Relaxed point defects in Bi2TeSe2 (R-3m)

Each is one defect in a periodic cell, named by the atoms that it adds and removes. Nearby atoms may have rearranged, and its site needn't be the most stable one. Unless it was free, the lattice is the bulk crystal's, which may come from another functional.

One Te vacancy (Bi20Se20Te9), relaxed in r2SCAN+rVV10:
49
Lattice="-10.5889 3.6681 0 -4.2356 -4.8908 -9.9578 -6.3533 -6.1135 9.9578" pbc="T T T"
Bi -6.037 -5.935 -7.938
Bi -8.507 -2.458 -7.863
Bi -12.929 -2.328 -7.865
Se -10.667 -3.603 -6.421
Se -14.819 -3.654 -6.273
Se -6.347 -3.675 -6.29
Se -12.706 0.001 -6.281
Se -17.027 -4.974 -3.591
Se -12.729 -4.877 -3.587
Se -8.498 -4.863 -3.616
Se -14.858 -1.256 -3.595
Se -6.364 -1.228 -3.599
Se -10.603 -1.138 -3.604
Bi -19.074 -6.122 -2.173
Bi -10.588 1.208 -2.17
Bi -10.594 -6.099 -2.125
Bi -6.41 -6.109 -2.074
Bi -4.236 -2.457 -2.116
Bi -12.75 -2.422 -2.08
Bi -8.45 -2.425 -2.076
Bi -14.801 -6.122 -2.03
Te -12.685 -7.363 -0.015
Te -8.498 -7.375 -0.002
Te -16.966 -7.335 0.014
Te -14.843 -3.666 -0.014
Te -6.358 -3.67 -0.036
Te -10.596 -3.649 0.011
Te -12.685 0.04 0.002
Te -8.487 0.04 -0.005
Te -4.183 -0.019 -0.012
Bi -10.592 -8.9 2.062
Bi -16.933 -4.878 2.128
Bi -12.657 -4.945 2.118
Bi -8.5 -4.936 2.12
Bi -10.568 -1.246 2.136
Bi -6.319 -1.204 2.149
Bi -14.772 -1.145 2.159
Se -10.581 -6.209 3.518
Se -4.147 -2.361 3.532
Se -14.814 -6.126 3.596
Se -6.337 -6.087 3.604
Se -8.462 -2.454 3.611
Se -12.679 -2.437 3.622
Se -8.489 -7.351 6.293
Se -14.789 -3.697 6.318
Se -6.338 -3.646 6.292
Se -10.501 -3.743 6.375
Bi -8.46 -4.907 7.79
Bi -12.696 -4.919 7.899

One Te vacancy (Bi20Se20Te9, charge +1, atomic moments summing to 0.5 μB), relaxed in r2SCAN+rVV10:
49
Lattice="-10.5889 3.6681 0 -4.2356 -4.8908 -9.9578 -6.3533 -6.1135 9.9578" pbc="T T T"
Bi -8.481 -2.427 -7.895
Bi -12.793 -2.404 -7.81
Se -10.706 -3.579 -6.4
Se -14.83 -3.686 -6.277
Se -6.38 -3.651 -6.299
Se -12.691 0.015 -6.28
Se -17.052 -4.994 -3.568
Se -12.727 -4.887 -3.599
Se -8.507 -4.871 -3.626
Se -14.857 -1.263 -3.606
Se -6.357 -1.225 -3.601
Se -10.59 -1.121 -3.578
Bi -19.141 -6.172 -2.151
Bi -10.581 1.286 -2.181
Bi -14.803 -6.145 -2.073
Bi -10.599 -6.098 -2.133
Bi -6.417 -6.126 -2.119
Bi -4.226 -2.458 -2.138
Bi -12.736 -2.426 -2.089
Bi -8.464 -2.418 -2.091
Te -12.695 -7.373 -0.011
Te -8.489 -7.371 -0.006
Te -16.97 -7.326 0.01
Te -14.825 -3.668 -0.004
Te -10.584 -3.672 -0.005
Te -6.341 -3.677 -0.005
Te -12.678 0.026 -0.004
Te -8.473 0.026 0
Te -4.2 -0.018 -0.02
Bi -16.942 -4.887 2.128
Bi -12.703 -4.928 2.081
Bi -8.432 -4.919 2.079
Bi -14.75 -1.221 2.109
Bi -10.569 -1.247 2.123
Bi -6.365 -1.2 2.063
Bi -2.029 -1.174 2.14
Bi -10.587 -8.632 2.171
Se -10.578 -6.224 3.569
Se -14.811 -6.121 3.59
Se -6.311 -6.082 3.595
Se -12.662 -2.475 3.616
Se -8.441 -2.458 3.589
Se -4.117 -2.353 3.558
Se -8.477 -7.36 6.269
Se -14.789 -3.695 6.289
Se -6.339 -3.659 6.267
Se -10.462 -3.766 6.39
Bi -8.375 -4.943 7.8
Bi -12.687 -4.918 7.885

One Te vacancy (Bi20Se20Te9, charge +2), loosely relaxed in HSE06:
49
Lattice="-10.5889 3.6681 0 -4.2356 -4.8908 -9.9578 -6.3533 -6.1135 9.9578" pbc="T T T"
Bi -8.459 -2.415 -7.924
Bi -12.689 -2.452 -7.755
Se -10.692 -3.606 -6.399
Se -6.393 -3.641 -6.358
Se -14.826 -3.693 -6.331
Se -12.683 0.026 -6.314
Se -16.999 -4.965 -3.569
Se -8.505 -4.87 -3.57
Se -10.589 -1.157 -3.582
Se -12.739 -4.886 -3.516
Se -14.874 -1.268 -3.542
Se -6.36 -1.234 -3.535
Bi -19.021 -6.101 -2.216
Bi -10.597 1.172 -2.239
Bi -10.585 -6.098 -2.107
Bi -6.418 -6.104 -2.099
Bi -12.752 -2.431 -2.053
Bi -8.463 -2.43 -2.064
Bi -4.223 -2.445 -2.116
Bi -14.787 -6.146 -2.023
Te -12.708 -7.375 -0.005
Te -8.5 -7.381 -0.003
Te -16.974 -7.328 0.011
Te -14.823 -3.666 -0.009
Te -10.584 -3.672 -0.005
Te -6.345 -3.681 -0.002
Te -12.669 0.036 -0.007
Te -8.459 0.03 -0.005
Te -4.196 -0.017 -0.022
Bi -8.417 -4.913 2.042
Bi -6.382 -1.201 2.013
Bi -16.944 -4.9 2.104
Bi -12.704 -4.915 2.055
Bi -14.75 -1.242 2.089
Bi -10.582 -1.247 2.097
Bi -10.571 -8.52 2.229
Bi -2.148 -1.245 2.204
Se -14.808 -6.111 3.525
Se -6.295 -6.077 3.53
Se -8.43 -2.459 3.507
Se -10.577 -6.191 3.571
Se -12.662 -2.475 3.56
Se -4.169 -2.382 3.559
Se -8.483 -7.37 6.304
Se -14.776 -3.705 6.347
Se -6.344 -3.652 6.321
Se -10.475 -3.74 6.39
Bi -8.479 -4.894 7.746
Bi -12.709 -4.93 7.913

One Te vacancy (Bi20Se20Te9, charge +1, atomic moments summing to 0.5 μB), relaxed in HSE06:
49
Lattice="-10.5889 3.6681 0 -4.2356 -4.8908 -9.9578 -6.3533 -6.1135 9.9578" pbc="T T T"
Bi -8.484 -2.425 -7.924
Bi -12.756 -2.414 -7.831
Se -10.7 -3.591 -6.461
Se -14.822 -3.668 -6.354
Se -6.368 -3.658 -6.379
Se -12.702 0.014 -6.346
Se -8.503 -4.873 -3.561
Se -17.045 -4.984 -3.502
Se -12.734 -4.882 -3.525
Se -14.861 -1.261 -3.542
Se -6.357 -1.229 -3.533
Se -10.592 -1.119 -3.52
Bi -10.583 1.261 -2.154
Bi -19.115 -6.152 -2.128
Bi -10.601 -6.094 -2.109
Bi -6.423 -6.124 -2.089
Bi -4.226 -2.458 -2.107
Bi -12.741 -2.418 -2.059
Bi -8.471 -2.417 -2.063
Bi -14.808 -6.146 -2.042
Te -12.709 -7.362 -0.015
Te -8.484 -7.359 -0.007
Te -16.958 -7.328 0.01
Te -14.823 -3.67 -0.007
Te -10.584 -3.672 -0.005
Te -6.344 -3.677 -0.004
Te -12.684 0.014 -0.002
Te -8.46 0.015 0.006
Te -4.211 -0.016 -0.021
Bi -8.427 -4.926 2.049
Bi -6.361 -1.202 2.032
Bi -10.584 -8.607 2.143
Bi -16.943 -4.888 2.097
Bi -12.696 -4.93 2.053
Bi -10.567 -1.252 2.1
Bi -14.746 -1.222 2.079
Bi -2.054 -1.193 2.117
Se -10.575 -6.227 3.509
Se -14.811 -6.116 3.523
Se -6.308 -6.084 3.532
Se -8.435 -2.463 3.517
Se -4.123 -2.361 3.492
Se -12.665 -2.474 3.551
Se -8.466 -7.36 6.335
Se -6.346 -3.676 6.343
Se -14.801 -3.687 6.367
Se -10.469 -3.756 6.452
Bi -8.411 -4.932 7.82
Bi -12.687 -4.92 7.914

One Te vacancy (Bi20Se20Te9), relaxed in HSE06:
49
Lattice="-10.5889 3.6681 0 -4.2356 -4.8908 -9.9578 -6.3533 -6.1135 9.9578" pbc="T T T"
Bi -6.02 -5.922 -7.951
Bi -8.508 -2.457 -7.891
Bi -12.929 -2.327 -7.883
Se -10.651 -3.614 -6.492
Se -6.334 -3.683 -6.336
Se -14.81 -3.642 -6.325
Se -12.712 -0.008 -6.33
Se -10.607 -1.13 -3.559
Se -17.027 -4.973 -3.544
Se -12.735 -4.873 -3.523
Se -8.498 -4.864 -3.549
Se -14.856 -1.252 -3.542
Se -6.365 -1.232 -3.54
Bi -19.044 -6.103 -2.159
Bi -10.602 -6.103 -2.099
Bi -4.238 -2.46 -2.087
Bi -10.588 1.18 -2.144
Bi -14.798 -6.12 -1.994
Bi -6.413 -6.099 -2.039
Bi -12.759 -2.412 -2.05
Bi -8.447 -2.426 -2.047
Te -8.496 -7.36 0
Te -16.947 -7.345 0.021
Te -12.691 -7.345 -0.017
Te -14.85 -3.674 -0.031
Te -6.359 -3.673 -0.049
Te -10.595 -3.647 0.008
Te -12.697 0.037 0.005
Te -8.474 0.033 -0.014
Te -4.189 -0.024 -0.006
Bi -10.597 -8.923 2.044
Bi -16.93 -4.875 2.092
Bi -12.649 -4.938 2.092
Bi -8.501 -4.933 2.096
Bi -10.561 -1.251 2.102
Bi -6.313 -1.211 2.125
Bi -14.779 -1.146 2.132
Se -10.577 -6.192 3.452
Se -14.818 -6.122 3.533
Se -6.34 -6.094 3.546
Se -4.171 -2.382 3.472
Se -8.464 -2.454 3.553
Se -12.676 -2.422 3.56
Se -8.483 -7.353 6.358
Se -14.792 -3.693 6.388
Se -10.502 -3.74 6.42
Se -6.344 -3.657 6.362
Bi -8.498 -4.894 7.808
Bi -12.696 -4.927 7.927

Te in place of one Bi atom (Bi19Se20Te11, charge +1), relaxed in r2SCAN+rVV10:
50
Lattice="-10.5889 3.6681 0 -4.2356 -4.8908 -9.9578 -6.3533 -6.1135 9.9578" pbc="T T T"
Bi -8.463 -2.468 -7.819
Bi -12.684 -2.438 -7.81
Se -10.582 -3.673 -6.323
Se -6.344 -3.671 -6.322
Se -14.814 -3.649 -6.329
Se -12.682 0.024 -6.321
Se -16.966 -4.904 -3.614
Se -12.725 -4.901 -3.615
Se -8.486 -4.927 -3.636
Se -14.829 -1.236 -3.623
Se -10.582 -1.24 -3.624
Se -6.363 -1.224 -3.623
Bi -19.074 -6.097 -2.105
Bi -14.841 -6.123 -2.129
Bi -10.606 -6.118 -2.105
Bi -6.38 -6.123 -2.131
Bi -12.724 -2.448 -2.137
Bi -8.499 -2.447 -2.148
Bi -4.24 -2.434 -2.147
Bi -10.586 1.243 -2.129
Te -16.945 -7.326 0.017
Te -12.715 -7.329 0.019
Te -8.471 -7.34 0.007
Te -10.574 -3.666 0.019
Te -6.322 -3.676 0.018
Te -14.815 -3.647 0.031
Te -12.732 -0.01 0.03
Te -8.481 -0.016 0.031
Te -4.246 -0.005 0.004
Te -0.025 -0.001 0.013
Te -14.823 -1.22 2.014
Bi -10.578 -8.556 2.149
Bi -16.914 -4.906 2.115
Bi -12.72 -4.913 2.115
Bi -8.474 -4.868 2.111
Bi -10.595 -1.199 2.119
Bi -6.369 -1.233 2.117
Bi -2.091 -1.232 2.116
Se -14.814 -6.119 3.624
Se -10.573 -6.09 3.628
Se -6.194 -6.023 3.554
Se -4.236 -2.596 3.563
Se -12.853 -2.364 3.561
Se -8.486 -2.432 3.622
Se -8.451 -7.325 6.322
Se -10.641 -3.655 6.328
Se -14.854 -3.692 6.353
Se -6.373 -3.675 6.355
Bi -8.484 -4.883 7.844
Bi -12.722 -4.896 7.852

Te in place of one Bi atom (Bi19Se20Te11, atomic moments summing to 0.7 μB), relaxed in r2SCAN+rVV10:
50
Lattice="-10.5889 3.6681 0 -4.2356 -4.8908 -9.9578 -6.3533 -6.1135 9.9578" pbc="T T T"
Bi -8.481 -2.45 -7.831
Bi -12.676 -2.443 -7.834
Se -14.792 -3.655 -6.365
Se -10.578 -3.673 -6.343
Se -6.363 -3.688 -6.345
Se -12.723 -0.025 -6.313
Se -16.926 -4.876 -3.612
Se -12.708 -4.893 -3.617
Se -8.479 -4.93 -3.633
Se -10.584 -1.263 -3.618
Se -14.857 -1.233 -3.606
Se -6.376 -1.23 -3.62
Bi -19.049 -6.118 -2.138
Bi -14.824 -6.086 -2.099
Bi -10.59 -6.115 -2.115
Bi -6.367 -6.109 -2.111
Bi -12.712 -2.463 -2.104
Bi -8.468 -2.452 -2.12
Bi -4.285 -2.449 -2.108
Bi -10.647 1.209 -2.146
Te -12.63 0.049 -0.074
Te -16.934 -7.33 -0.015
Te -12.709 -7.326 0.021
Te -8.485 -7.338 0.018
Te -10.601 -3.671 -0.013
Te -8.439 -0.011 -0.012
Te -4.228 0.007 0.008
Te -6.325 -3.702 0.07
Te -14.844 -3.608 0.058
Bi -10.596 -8.567 2.137
Bi -12.739 -4.903 2.091
Bi -6.36 -1.257 2.082
Te -14.716 -1.172 2.121
Bi -10.546 -1.201 2.066
Bi -2.074 -1.222 2.064
Bi -8.47 -4.953 2.175
Bi -16.978 -4.859 2.182
Se -14.825 -6.095 3.628
Se -10.641 -6.107 3.63
Se -4.187 -2.564 3.571
Se -8.476 -2.428 3.604
Se -12.774 -2.332 3.563
Se -6.532 -6.207 3.731
Se -8.526 -7.35 6.34
Se -6.362 -3.683 6.33
Se -14.776 -3.641 6.317
Se -10.595 -3.616 6.326
Bi -8.481 -4.886 7.818
Bi -12.718 -4.844 7.82
Te -16.932 -2.437 9.943

Te in place of one Bi atom (Bi37Se38Te20, charge -1), relaxed in r2SCAN+rVV10:
95
Lattice="6.3533 8.5589 9.9578 4.2356 -9.7816 9.9578 10.5889 -1.2227 -9.9578" pbc="T T T"
Se 12.698 -4.885 -3.59
Se 6.367 -1.221 -3.599
Se 10.586 -1.228 -3.61
Se 12.702 2.423 -3.593
Bi 12.692 -2.45 -2.09
Bi 8.476 -2.439 -2.09
Bi 10.586 1.212 -2.091
Bi 10.585 -6.005 -2.005
Bi 6.446 1.167 -2.009
Bi 14.726 1.158 -2.008
Te 12.698 -7.361 0.024
Te 6.348 -3.667 0.007
Te 14.83 -3.677 0.007
Te 10.588 -3.609 0.047
Te 4.21 0.017 0.013
Te 8.525 -0.035 0.048
Te 12.655 -0.036 0.047
Te 10.595 3.67 0.004
Te 14.854 3.67 0.01
Bi 10.593 -8.564 2.144
Bi 14.83 -8.578 2.133
Bi 8.476 -4.892 2.085
Bi 12.7 -4.895 2.087
Bi 2.107 -1.228 2.129
Bi 6.353 -1.218 2.082
Bi 14.833 -1.219 2.079
Bi 4.24 2.445 2.142
Bi 8.476 2.434 2.084
Bi 12.726 2.433 2.069
Bi 16.953 2.435 2.133
Bi 14.835 6.116 2.13
Te 10.592 -1.234 3.431
Se 12.71 -9.785 3.649
Se 6.358 -6.128 3.613
Se 10.59 -6.102 3.623
Se 14.822 -6.125 3.612
Se 4.226 -2.443 3.613
Se 16.951 -2.441 3.614
Se 2.123 1.216 3.644
Se 6.368 1.22 3.62
Se 14.827 1.216 3.613
Se 8.466 4.887 3.619
Se 12.724 4.884 3.612
Se 16.941 4.878 3.642
Se 10.604 1.487 3.749
Se 8.202 -2.592 3.753
Se 12.964 -2.58 3.752
Se 4.219 -7.33 6.334
Se 19.056 -3.674 6.332
Se 8.483 7.334 6.325
Se 8.486 -7.352 6.379
Se 12.715 -7.353 6.361
Se 6.316 -3.695 6.366
Se 10.583 -3.689 6.354
Se 14.858 -3.698 6.36
Se 4.221 -0.011 6.365
Se 8.456 0.002 6.355
Se 12.729 0.007 6.361
Se 16.945 0.011 6.38
Se 6.336 3.658 6.374
Se 10.597 3.705 6.356
Se 14.831 3.678 6.361
Bi 6.361 -8.555 7.821
Bi 8.463 -4.937 7.844
Bi 12.717 -4.899 7.841
Bi 16.958 -4.901 7.846
Bi 6.341 -1.235 7.847
Bi 10.589 -1.224 7.842
Bi 14.864 -1.212 7.846
Bi 19.048 -1.214 7.836
Bi 8.441 2.469 7.832
Bi 12.708 2.461 7.846
Bi 6.352 6.094 7.822
Bi 10.589 6.129 7.844
Bi 4.22 -4.905 7.857
Te 6.35 -6.123 9.976
Te 10.583 -6.106 9.972
Te 12.705 -2.456 9.963
Te 16.948 -2.452 9.978
Te 8.473 -2.449 9.965
Te 6.38 1.224 9.959
Te 10.594 1.219 9.961
Te 14.818 1.202 9.97
Te 8.475 4.896 9.967
Te 6.353 8.549 9.961
Bi 6.361 -3.674 12.088
Bi 10.597 -3.663 12.094
Bi 14.829 -3.674 12.091
Bi 8.482 -0.014 12.085
Bi 12.698 -0.007 12.088
Bi 10.592 3.661 12.09
Se 8.475 -4.889 13.601
Se 10.59 -1.225 13.61
Se 14.822 -1.226 13.597
Se 8.476 2.435 13.594

Te in place of one Bi atom (Bi19Se20Te11, charge +1), loosely relaxed in HSE06:
50
Lattice="-10.5889 3.6681 0 -4.2356 -4.8908 -9.9578 -6.3533 -6.1135 9.9578" pbc="T T T"
Bi -8.458 -2.476 -7.849
Bi -12.68 -2.44 -7.839
Se -10.583 -3.678 -6.388
Se -6.343 -3.674 -6.384
Se -14.814 -3.649 -6.398
Se -12.681 0.022 -6.386
Se -12.728 -4.9 -3.551
Se -8.487 -4.922 -3.569
Se -14.827 -1.233 -3.562
Se -10.578 -1.245 -3.556
Se -6.365 -1.223 -3.561
Se -16.968 -4.898 -3.549
Bi -19.076 -6.096 -2.076
Bi -14.846 -6.115 -2.093
Bi -10.609 -6.114 -2.076
Bi -6.383 -6.114 -2.101
Bi -8.495 -2.452 -2.107
Bi -12.728 -2.446 -2.107
Bi -4.251 -2.435 -2.11
Bi -10.601 1.242 -2.093
Te -16.948 -7.325 0.023
Te -12.713 -7.327 0.019
Te -8.472 -7.34 0.007
Te -10.574 -3.67 0.024
Te -6.3 -3.689 0.033
Te -14.816 -3.623 0.043
Te -12.749 -0.02 0.041
Te -8.481 -0.018 0.034
Te -4.247 -0.004 0.004
Te -0.026 0.001 0.012
Te -14.82 -1.222 1.989
Bi -10.576 -8.556 2.122
Bi -16.908 -4.912 2.083
Bi -12.717 -4.915 2.083
Bi -8.474 -4.859 2.075
Bi -10.59 -1.198 2.083
Bi -6.367 -1.239 2.079
Bi -2.085 -1.233 2.079
Se -6.172 -6.008 3.465
Se -4.233 -2.624 3.476
Se -12.876 -2.347 3.473
Se -14.81 -6.124 3.558
Se -10.568 -6.09 3.561
Se -8.483 -2.431 3.555
Se -8.461 -7.328 6.389
Se -14.859 -3.699 6.429
Se -6.379 -3.674 6.423
Se -10.635 -3.649 6.401
Bi -12.716 -4.896 7.88
Bi -8.486 -4.889 7.874

Te in place of one Bi atom (Bi19Se20Te11, atomic moments summing to 0.7 μB), loosely relaxed in HSE06:
50
Lattice="-10.5889 3.6681 0 -4.2356 -4.8908 -9.9578 -6.3533 -6.1135 9.9578" pbc="T T T"
Bi -8.481 -2.456 -7.86
Bi -12.673 -2.442 -7.861
Se -14.788 -3.654 -6.432
Se -10.582 -3.67 -6.405
Se -6.362 -3.684 -6.408
Se -12.718 -0.022 -6.38
Se -16.929 -4.874 -3.55
Se -12.71 -4.895 -3.556
Se -8.478 -4.929 -3.562
Se -6.38 -1.231 -3.557
Se -10.585 -1.264 -3.549
Se -14.861 -1.229 -3.538
Bi -19.047 -6.121 -2.113
Bi -14.83 -6.072 -2.064
Bi -10.592 -6.111 -2.089
Bi -6.368 -6.113 -2.084
Bi -12.716 -2.468 -2.075
Bi -8.47 -2.453 -2.087
Bi -4.286 -2.442 -2.084
Bi -10.659 1.21 -2.117
Te -12.637 0.048 -0.066
Te -16.939 -7.337 -0.015
Te -12.707 -7.324 0.023
Te -8.49 -7.34 0.019
Te -10.608 -3.673 -0.014
Te -8.436 -0.012 -0.011
Te -4.23 0.007 0.01
Te -6.311 -3.712 0.072
Te -14.843 -3.593 0.061
Bi -10.535 -1.203 2.039
Bi -2.063 -1.208 2.033
Bi -10.593 -8.571 2.109
Bi -8.471 -4.962 2.15
Bi -12.741 -4.904 2.059
Bi -6.361 -1.26 2.052
Te -14.716 -1.178 2.1
Bi -16.971 -4.857 2.153
Se -4.17 -2.591 3.483
Se -8.474 -2.431 3.542
Se -12.79 -2.308 3.486
Se -14.822 -6.098 3.564
Se -10.643 -6.116 3.567
Se -6.539 -6.215 3.675
Se -8.521 -7.344 6.387
Se -6.369 -3.687 6.402
Se -14.768 -3.633 6.377
Se -10.587 -3.609 6.402
Bi -8.486 -4.895 7.849
Bi -12.717 -4.834 7.843
Te -6.341 -6.103 9.941

Te in place of one Bi atom (Bi19Se20Te11, charge -1), relaxed in HSE06:
50
Lattice="-10.5889 3.6681 0 -4.2356 -4.8908 -9.9578 -6.3533 -6.1135 9.9578" pbc="T T T"
Bi -12.71 -2.439 -7.896
Bi -8.466 -2.444 -7.91
Se -10.574 -3.661 -6.452
Se -6.353 -3.664 -6.455
Se -14.824 -3.661 -6.449
Se -12.702 0 -6.436
Se -16.924 -4.878 -3.568
Se -12.721 -4.875 -3.587
Se -8.456 -4.876 -3.56
Se -6.375 -1.25 -3.588
Se -14.856 -1.23 -3.605
Se -10.619 -1.239 -3.545
Bi -19.071 -6.15 -2.168
Bi -10.599 -6.1 -2.143
Bi -6.346 -6.105 -2.096
Bi -4.264 -2.452 -2.116
Bi -12.713 -2.422 -2.139
Bi -14.828 -5.985 -2.012
Bi -8.383 -2.495 -2.005
Bi -10.725 1.123 -2.017
Te -4.218 0.005 -0.055
Te -16.952 -7.348 -0.047
Te -12.692 -7.348 -0.043
Te -8.487 -7.339 -0.042
Te -10.626 -3.668 -0.043
Te -6.33 -3.689 -0.005
Te -14.842 -3.627 -0.003
Te -12.764 -0.028 -0.007
Te -8.455 0.02 -0.025
Bi -16.943 -4.888 2.008
Bi -12.71 -4.896 2.033
Bi -8.473 -4.901 2.008
Bi -10.571 -1.215 2.015
Bi -6.342 -1.235 2.018
Bi -2.094 -1.215 1.981
Bi -10.578 -8.569 2.06
Te -14.821 -1.231 3.366
Se -14.829 -6.1 3.514
Se -10.599 -6.105 3.502
Se -8.449 -2.429 3.491
Se -4.191 -2.203 3.636
Se -6.62 -6.24 3.656
Se -12.466 -2.55 3.667
Se -6.358 -3.656 6.349
Se -8.513 -7.398 6.38
Se -14.843 -3.69 6.383
Se -10.572 -3.671 6.382
Bi -12.712 -4.861 7.771
Bi -8.509 -4.892 7.798
Te -16.913 -2.431 9.918

Se in place of one Te atom (Bi20Se21Te9, charge +2), relaxed in r2SCAN+rVV10:
50
Lattice="-10.5889 3.6681 0 -4.2356 -4.8908 -9.9578 -6.3533 -6.1135 9.9578" pbc="T T T"
Se -4.297 -4.934 -9.776
Bi -12.663 -2.424 -7.857
Bi -8.415 -2.425 -7.878
Se -14.81 -3.619 -6.375
Se -6.305 -3.628 -6.391
Se -10.602 -3.63 -6.347
Se -12.682 0.012 -6.335
Se -6.379 -1.241 -3.656
Se -16.884 -4.943 -3.626
Se -12.698 -4.852 -3.627
Se -8.436 -4.802 -3.636
Se -14.844 -1.261 -3.646
Se -10.587 -1.115 -3.565
Bi -18.931 -6.082 -2.227
Bi -10.513 -5.983 -2.196
Bi -4.296 -2.499 -2.164
Bi -14.725 -6.145 -2.098
Bi -6.342 -6.075 -2.096
Bi -12.704 -2.394 -2.109
Bi -8.462 -2.384 -2.097
Bi -10.626 1.242 -2.016
Te -16.964 -7.331 -0.071
Te -4.212 0.007 -0.105
Te -12.663 -7.345 -0.022
Te -8.468 -7.331 -0.015
Te -14.809 -3.651 0.004
Te -10.592 -3.674 -0.017
Te -6.344 -3.661 0.009
Te -12.757 0.013 0.019
Te -8.417 -0.004 0.044
Bi -1.863 -1.081 1.96
Bi -10.519 -8.554 2.087
Bi -16.944 -4.946 2.091
Bi -12.695 -4.937 2.104
Bi -8.488 -4.942 2.085
Bi -10.673 -1.194 2.086
Bi -14.901 -1.353 2.205
Bi -6.517 -1.27 2.286
Se -6.399 -6.201 3.63
Se -14.814 -6.138 3.598
Se -10.564 -6.142 3.604
Se -12.693 -2.478 3.625
Se -8.578 -2.425 3.649
Se -4.642 -2.684 4.087
Se -5.978 -3.44 5.894
Se -14.85 -3.661 6.335
Se -8.488 -7.384 6.383
Se -10.516 -3.748 6.373
Bi -12.757 -4.896 7.784
Bi -8.597 -5.027 7.952

Se in place of one Te atom (Bi38Se39Te18), relaxed in r2SCAN+rVV10:
95
Lattice="6.3533 8.5589 9.9578 4.2356 -9.7816 9.9578 10.5889 -1.2227 -9.9578" pbc="T T T"
Se 12.701 -4.89 -3.629
Se 6.355 -1.221 -3.628
Se 10.587 -1.224 -3.629
Se 12.705 2.441 -3.629
Bi 10.588 -6.119 -2.126
Bi 8.471 -2.444 -2.124
Bi 12.703 -2.442 -2.126
Bi 6.343 1.224 -2.124
Bi 10.584 1.222 -2.125
Bi 14.826 1.23 -2.125
Te 12.698 -7.326 0
Te 6.355 -3.665 0.004
Te 10.592 -3.67 0
Te 14.821 -3.669 0.003
Se 0 0 -0.002
Te 4.249 0.002 0.001
Te 8.468 0 0
Te 12.708 0.003 -0.001
Te 10.592 3.666 0.003
Te 14.82 3.656 0.001
Bi 14.825 -8.616 2.043
Bi 2.075 -1.196 2.049
Bi 14.875 6.139 2.044
Bi 10.588 -8.563 2.125
Bi 8.472 -4.893 2.124
Bi 12.709 -4.9 2.127
Bi 6.35 -1.218 2.128
Bi 10.592 -1.223 2.121
Bi 14.829 -1.227 2.123
Bi 4.237 2.448 2.126
Bi 8.474 2.447 2.123
Bi 12.718 2.447 2.127
Bi 16.949 2.442 2.126
Se 12.72 -9.788 3.596
Se 14.824 -6.188 3.58
Se 6.353 -6.11 3.629
Se 10.584 -6.119 3.63
Se 4.174 -2.406 3.583
Se 8.47 -2.444 3.627
Se 12.711 -2.447 3.627
Se 16.943 -2.45 3.629
Se 2.106 1.218 3.598
Se 6.354 1.234 3.631
Se 10.593 1.228 3.627
Se 14.835 1.219 3.631
Se 8.476 4.894 3.628
Se 12.775 4.929 3.579
Se 16.945 4.905 3.597
Se 12.701 -7.339 6.329
Se 6.343 -3.666 6.327
Se 10.585 -3.673 6.331
Se 14.824 -3.679 6.326
Se 4.235 0.004 6.328
Se 8.467 0.002 6.331
Se 12.708 -0.001 6.331
Se 10.595 3.674 6.327
Se 14.825 3.665 6.329
Se 4.233 -7.352 6.362
Se 8.403 -7.374 6.378
Se 19.072 -3.664 6.36
Se 17.004 -0.039 6.375
Se 6.353 3.741 6.376
Se 8.457 7.342 6.362
Bi 4.229 -4.889 7.831
Bi 8.46 -4.893 7.831
Bi 12.703 -4.892 7.834
Bi 16.941 -4.894 7.831
Bi 6.349 -1.22 7.834
Bi 10.586 -1.222 7.836
Bi 14.829 -1.226 7.829
Bi 12.706 2.447 7.834
Bi 8.469 2.455 7.831
Bi 10.59 6.117 7.833
Bi 6.303 -8.587 7.914
Bi 19.105 -1.249 7.911
Bi 6.351 6.168 7.914
Te 6.358 -6.102 9.957
Te 10.586 -6.111 9.955
Te 8.47 -2.449 9.958
Te 12.71 -2.445 9.958
Te 16.929 -2.448 9.957
Te 6.356 1.223 9.954
Te 10.586 1.225 9.958
Te 14.823 1.22 9.954
Te 8.479 4.881 9.958
Bi 6.352 -3.676 12.082
Bi 10.594 -3.667 12.082
Bi 14.834 -3.67 12.081
Bi 8.474 -0.005 12.083
Bi 12.707 -0.001 12.082
Bi 10.589 3.673 12.083
Se 8.472 -4.886 13.585
Se 10.591 -1.221 13.587
Se 14.823 -1.224 13.585
Se 8.476 2.444 13.585

Se in place of one Te atom (Bi20Se21Te9, charge +2), loosely relaxed in HSE06:
50
Lattice="-10.5889 3.6681 0 -4.2356 -4.8908 -9.9578 -6.3533 -6.1135 9.9578" pbc="T T T"
Se -4.305 -4.939 -9.766
Bi -12.66 -2.428 -7.884
Bi -8.399 -2.421 -7.902
Se -14.79 -3.619 -6.417
Se -10.608 -3.641 -6.406
Se -6.296 -3.614 -6.43
Se -12.679 0.008 -6.387
Se -16.872 -4.942 -3.58
Se -12.697 -4.851 -3.567
Se -8.435 -4.797 -3.587
Se -14.851 -1.261 -3.591
Se -6.38 -1.238 -3.603
Se -10.591 -1.109 -3.512
Bi -18.905 -6.076 -2.227
Bi -10.506 -5.975 -2.186
Bi -14.722 -6.153 -2.066
Bi -6.349 -6.067 -2.058
Bi -4.299 -2.497 -2.139
Bi -12.709 -2.385 -2.081
Bi -8.46 -2.381 -2.07
Bi -10.644 1.235 -1.992
Te -16.962 -7.328 -0.075
Te -4.216 0.003 -0.104
Te -12.663 -7.341 -0.019
Te -8.465 -7.324 -0.01
Te -10.591 -3.686 -0.024
Te -6.34 -3.665 -0.001
Te -14.809 -3.643 0.007
Te -12.764 0.01 0.019
Te -8.41 -0.009 0.049
Bi -8.481 -4.951 2.047
Bi -1.843 -1.074 1.951
Bi -10.515 -8.557 2.064
Bi -16.945 -4.95 2.064
Bi -12.693 -4.943 2.076
Bi -10.674 -1.184 2.058
Bi -14.908 -1.361 2.192
Bi -6.537 -1.278 2.277
Se -14.809 -6.142 3.544
Se -10.558 -6.142 3.545
Se -6.397 -6.207 3.581
Se -12.696 -2.475 3.562
Se -8.584 -2.424 3.602
Se -4.678 -2.704 4.078
Se -5.941 -3.418 5.899
Se -8.496 -7.388 6.424
Se -14.84 -3.658 6.39
Se -10.533 -3.745 6.416
Bi -12.761 -4.895 7.816
Bi -8.633 -5.033 7.965
